Relaxed structures: Cmcm YSi(010) on Fddd TiSi2(111)

4 cells of YSi(010) on 3 of TiSi2(111), with [001] along [2-1-1]; the film is strained by +4.1% and −1.2% in the plane and −0.3% along its normal. The learned potential PET-MAD placed the film on the substrate, for up to three pairs of terminations. DFT then relaxed up to 6 Å on each side of the interface, with the rest of the substrate held and the rest of the film rigid, and the same atoms of each slab alone.

The interface (72 Si, 24 Ti and 24 Y atoms), relaxed in r2SCAN+rVV10:
120
Lattice="5.956 4.729 0 -8.3134 4.729 0 0 0 43.2" pbc="T T F"
Si -5.919 3.969 7.089
Si -1.162 3.969 7.089
Si 3.594 3.969 7.089
Si 0.135 2.034 7.667
Si -3.422 6.763 7.667
Si 1.334 6.763 7.667
Ti -3.495 4.309 8.012
Ti 1.262 4.309 8.012
Ti -2.295 9.039 8.012
Ti -2.32 1.538 8.812
Ti -5.877 6.267 8.812
Ti -1.121 6.267 8.812
Si -5.832 3.755 9.423
Si -1.075 3.755 9.423
Si 3.681 3.755 9.423
Si 0.089 0.939 10.154
Si -3.468 5.668 10.154
Si 1.288 5.668 10.154
Si -3.538 3.168 10.426
Si 1.218 3.168 10.426
Si -2.339 7.897 10.426
Si -5.939 5.144 11.4
Si -1.183 5.144 11.4
Si 3.574 5.144 11.4
Ti -1.125 2.582 11.71
Ti -4.682 7.311 11.71
Ti 0.074 7.311 11.71
Ti -3.515 4.511 12.617
Ti 1.241 4.511 12.617
Ti -2.316 9.24 12.617
Si -3.495 1.989 12.941
Si 1.262 1.989 12.941
Si -2.295 6.718 12.941
Si -5.873 3.903 13.87
Si -1.116 3.903 13.87
Si 3.64 3.903 13.87
Si -1.179 1.402 14.151
Si -4.736 6.131 14.151
Si 0.021 6.131 14.151
Si -3.557 3.315 15.08
Si 1.2 3.315 15.08
Si -2.357 8.044 15.08
Ti -7.093 5.522 15.404
Ti -2.337 5.522 15.404
Ti 2.42 5.522 15.404
Ti -1.177 2.713 16.327
Ti -4.733 7.446 16.33
Ti 0.013 7.442 16.34
Si -4.674 4.877 16.602
Si 0.065 4.914 16.646
Si 4.804 4.918 16.666
Si -3.543 2.143 17.592
Si 1.225 2.159 17.593
Si -2.327 6.861 17.632
Si -7.156 4.341 17.882
Si -2.366 4.331 17.9
Si 2.371 4.34 17.89
Si -4.853 6.228 18.526
Si -0.018 6.263 18.716
Si -1.222 1.541 18.754
Ti 0.033 3.757 19.181
Ti -4.73 3.734 19.28
Ti -3.609 8.463 19.288
Ti 1.177 1.033 19.982
Ti 2.348 5.662 19.984
Ti -2.205 5.601 20.062
Si -2.297 3.081 20.37
Si -1.245 8.025 20.364
Si -4.587 6.124 20.777
Si 2.261 3.3 20.923
Si -1.019 0.939 21.259
Si 0.148 6.362 21.303
Y -0.261 3.685 22.584
Y -2.925 7.344 22.783
Y -5.977 4.858 22.87
Y 2.627 6.143 22.952
Si 2.497 3.157 23.62
Si -3.097 4.331 23.608
Si -0.527 0.758 23.668
Si -0.143 6.679 23.737
Si 1.02 1.98 25.158
Si -4.61 3.171 25.209
Si 3.966 4.335 25.219
Si -1.679 5.499 25.192
Y -1.794 2.563 25.817
Y 1.144 4.907 25.836
Y -4.473 6.107 25.812
Y -1.511 8.472 25.824
Y 1.004 1.975 28.139
Y -4.642 3.157 28.139
Y 3.982 4.34 28.139
Y -1.664 5.522 28.139
Si -1.818 2.566 28.803
Si 1.16 4.93 28.803
Si -4.486 6.112 28.803
Si -1.508 8.477 28.803
Si -0.329 3.748 30.409
Si -5.974 4.93 30.409
Si 2.649 6.112 30.409
Si -2.997 7.294 30.409
Y -0.484 0.792 31.074
Y 2.494 3.156 31.074
Y -3.152 4.338 31.074
Y -0.174 6.703 31.074
Y -0.331 3.747 33.375
Y -5.976 4.929 33.375
Y 2.647 6.112 33.375
Y -2.998 7.294 33.375
Si -0.487 0.794 34.067
Si 2.491 3.159 34.067
Si -3.155 4.341 34.067
Si -0.177 6.705 34.067
Si 1 1.974 35.648
Si -4.646 3.157 35.648
Si 3.978 4.339 35.648
Si -1.668 5.521 35.648
Y -1.824 2.565 36.215
Y 1.154 4.929 36.215
Y -4.492 6.112 36.215
Y -1.514 8.476 36.215

The strained slab of Cmcm YSi(010) alone (24 Si and 24 Y atoms), relaxed in r2SCAN+rVV10:
48
Lattice="5.956 4.729 0 -8.3134 4.729 0 0 0 26.88" pbc="T T F"
Y -0.397 3.753 6.824
Y -6.043 4.935 6.824
Y 2.581 6.118 6.824
Y -3.065 7.3 6.824
Si -0.552 0.797 7.373
Si 2.426 3.162 7.373
Si -3.22 4.344 7.373
Si -0.242 6.709 7.373
Si 0.937 1.979 8.993
Si -4.709 3.161 8.993
Si 3.915 4.344 8.993
Si -1.731 5.526 8.993
Y -1.886 2.571 9.656
Y 1.092 4.935 9.656
Y -4.553 6.117 9.656
Y -1.576 8.482 9.656
Y 0.938 1.979 11.974
Y -4.708 3.162 11.974
Y 3.916 4.344 11.974
Y -1.73 5.526 11.974
Si -1.884 2.57 12.637
Si 1.094 4.934 12.637
Si -4.552 6.117 12.637
Si -1.574 8.481 12.637
Si -0.395 3.752 14.243
Si -6.041 4.934 14.243
Si 2.583 6.116 14.243
Si -3.063 7.299 14.243
Y -0.551 0.796 14.908
Y 2.427 3.16 14.908
Y -3.218 4.343 14.908
Y -0.24 6.707 14.908
Y -0.397 3.751 17.209
Y -6.043 4.933 17.209
Y 2.581 6.116 17.209
Y -3.064 7.298 17.209
Si -0.553 0.798 17.901
Si 2.425 3.163 17.901
Si -3.221 4.345 17.901
Si -0.243 6.71 17.901
Si 0.934 1.979 19.482
Si -4.712 3.161 19.482
Si 3.912 4.343 19.482
Si -1.734 5.526 19.482
Y -1.89 2.569 20.049
Y 1.088 4.933 20.049
Y -4.558 6.116 20.049
Y -1.58 8.48 20.049
